Relaxed point defects in LiZr11ScO23 (P1)

Each is one defect in a periodic cell, named by the atoms that it adds and removes. Nearby atoms may have rearranged, and its site needn't be the most stable one. Unless it was free, the lattice is the bulk crystal's, which may come from another functional.

One Zr vacancy (Li3O69Sc3Zr32), relaxed in r2SCAN:
107
Lattice="-2.38 6.5816 -8.4575 -3.5362 -7.1317 -8.5011 -5.6488 -6.393 16.9369" pbc="T T T"
Zr -5.438 -1.177 -15.41
O -5.405 -1.988 -13.42
Li -5.805 -0.41 -12.558
O -6.791 -1.372 -11.158
O -3.985 -2.105 -10.877
O -5.199 1.457 -10.442
Zr -3.684 -0.055 -10.097
Zr -5.826 -2.825 -9.84
O -4.322 -4.305 -9.427
O -7.744 -3.243 -9.213
O -3.502 3.672 -9.213
O -5.498 -0.806 -9.026
O -3.245 1.016 -8.337
O -4.553 -6.574 -8.024
O -5.77 -3.096 -7.627
Zr -7.665 -4.155 -7.274
Zr -3.474 2.751 -7.253
Zr -4.255 -4.564 -7.077
Zr -5.956 -0.895 -7.009
O -7.695 -1.864 -6.286
O -4.067 -0.902 -6.26
O -6.186 -5.396 -6.158
O -3.25 -6.027 -5.878
O -4.013 -3.523 -5.436
O -8.296 -4.216 -5.194
O -4.014 2.678 -5.205
Zr -3.842 4.57 -4.371
Sc -2.893 -4.652 -4.266
Li -4.055 -1.894 -4.311
Zr -8.111 -2.276 -4.246
Zr -6.764 -5.435 -4.114
Zr -2.52 1.532 -4.007
O -8.686 -6.512 -3.758
O -4.307 0.547 -3.681
O -4.745 -5.506 -3.649
O -2.425 -2.768 -3.375
O -6.847 -3.574 -3.194
O -2.723 3.248 -3.048
O -7.434 -1.129 -2.725
O -4.677 -1.85 -2.313
O -6.708 -6.201 -2.136
O -2.385 0.589 -2.103
O -10.082 -5.238 -1.938
O -5.885 1.64 -1.909
Zr -8.594 -6.752 -1.555
Zr -4.691 -6.148 -1.642
Zr -4.352 0.129 -1.594
Zr -6.469 -2.552 -1.37
Zr -3.137 -3.016 -1.339
O -5.052 -4.054 -0.901
O -8.447 -3.016 -0.778
O -6.251 -0.601 -0.509
O -7.512 -8.139 -0.286
O -3.33 -1.258 -0.277
O -8.169 -5.683 0.21
O -3.946 1.258 0.186
O -5.257 -6.355 0.43
O -3.062 -3.874 0.672
O -6.54 -2.855 0.909
Zr -8.38 -3.928 1.173
Zr -4.948 -4.348 1.345
Zr -7.109 -7.09 1.43
Zr -2.949 -0.209 1.429
Zr -6.85 -0.712 1.578
O -9.063 -7.552 2.012
O -1.446 -1.625 1.953
O -4.835 -0.635 2.088
O -6.816 -5.135 2.278
O -3.922 -5.819 2.551
O -8.873 -10.151 3.04
O -4.522 -3.282 3.016
O -8.927 -4.048 3.25
O -6.761 -1.561 3.536
O -7.159 -7.368 3.642
Zr -9.042 -8.356 3.994
Zr -4.719 -1.541 4.04
Sc -7.752 -11.421 4.228
Zr -8.654 -2.216 4.226
Zr -7.429 -5.284 4.349
Sc -3.524 -4.728 4.27
Li -7.164 -0.007 4.42
O -9.448 -6.242 4.714
O -5.472 -5.139 4.881
O -7.457 -9.504 5.116
O -3.198 -2.632 5.144
O -7.64 -3.499 5.433
O -8.146 -0.919 5.789
O -5.353 -1.626 6.145
O -7.386 -6.112 6.305
Zr -5.366 -5.939 6.836
Zr -8.085 -9.724 7.178
Zr -3.822 -2.84 7.196
Zr -7.224 -2.368 7.165
O -5.732 -3.829 7.597
O -6.928 -0.381 7.967
O -8.342 -7.903 8.127
O -5.984 -6.104 8.921
O -8.001 -10.48 9.171
O -3.771 -3.577 9.241
O -7.215 -2.678 9.391
Zr -7.968 -6.858 9.795
Zr -5.676 -4.142 9.836
O -6.528 -8.128 10.635
O -7.597 -5.017 10.85
O -4.663 -5.544 11.086
O -6.102 -5.038 13.33
Zr -6.068 -5.692 15.364
